Relaxed crystal structures

Y3FeAl3Ge2 (P-62m), relaxed in r2SCAN:
{"group": "P-62m", "cell": {"a": 6.965, "c": 4.177}, "sites": [["Y", "3f", 0.5912, 0, 0], ["Al", "3g", 0.2251, 0, 0.5], ["Fe", "1a", 0, 0, 0], ["Ge", "2d", "1/3", "2/3", 0.5]]}

Y3FePd2Al3 (P-62m), relaxed in r2SCAN:
{"group": "P-62m", "cell": {"a": 7.219, "c": 3.911}, "sites": [["Y", "3f", 0.5831, 0, 0], ["Al", "3g", 0.2335, 0, 0.5], ["Fe", "1a", 0, 0, 0], ["Pd", "2d", "1/3", "2/3", 0.5]]}

Y3FeNi2Al3 (P-62m), relaxed in r2SCAN:
{"group": "P-62m", "cell": {"a": 7.072, "c": 3.822}, "sites": [["Y", "3f", 0.5798, 0, 0], ["Al", "3g", 0.2402, 0, 0.5], ["Fe", "1a", 0, 0, 0], ["Ni", "2d", "1/3", "2/3", 0.5]]}

Gd6FeTe2 (P-62m), relaxed in r2SCAN:
{"group": "P-62m", "cell": {"a": 8.389, "c": 4.119}, "sites": [["Gd", "3f", 0.4114, 0, 0], ["Gd", "3g", 0.7629, 0, 0.5], ["Fe", "1a", 0, 0, 0], ["Te", "2d", "1/3", "2/3", 0.5]]}

Zr6FeSn2 (P-62m), no spin, relaxed in r2SCAN:
{"group": "P-62m", "cell": {"a": 8.028, "c": 3.452}, "sites": [["Zr", "3f", 0.3932, 0, 0], ["Zr", "3g", 0.7604, 0, 0.5], ["Fe", "1a", 0, 0, 0], ["Sn", "2d", "1/3", "2/3", 0.5]]}

Zr6FeSb2 (P-62m), no spin, relaxed in r2SCAN:
{"group": "P-62m", "cell": {"a": 7.815, "c": 3.617}, "sites": [["Zr", "3f", 0.4003, 0, 0], ["Zr", "3g", 0.7613, 0, 0.5], ["Fe", "1a", 0, 0, 0], ["Sb", "2d", "1/3", "2/3", 0.5]]}
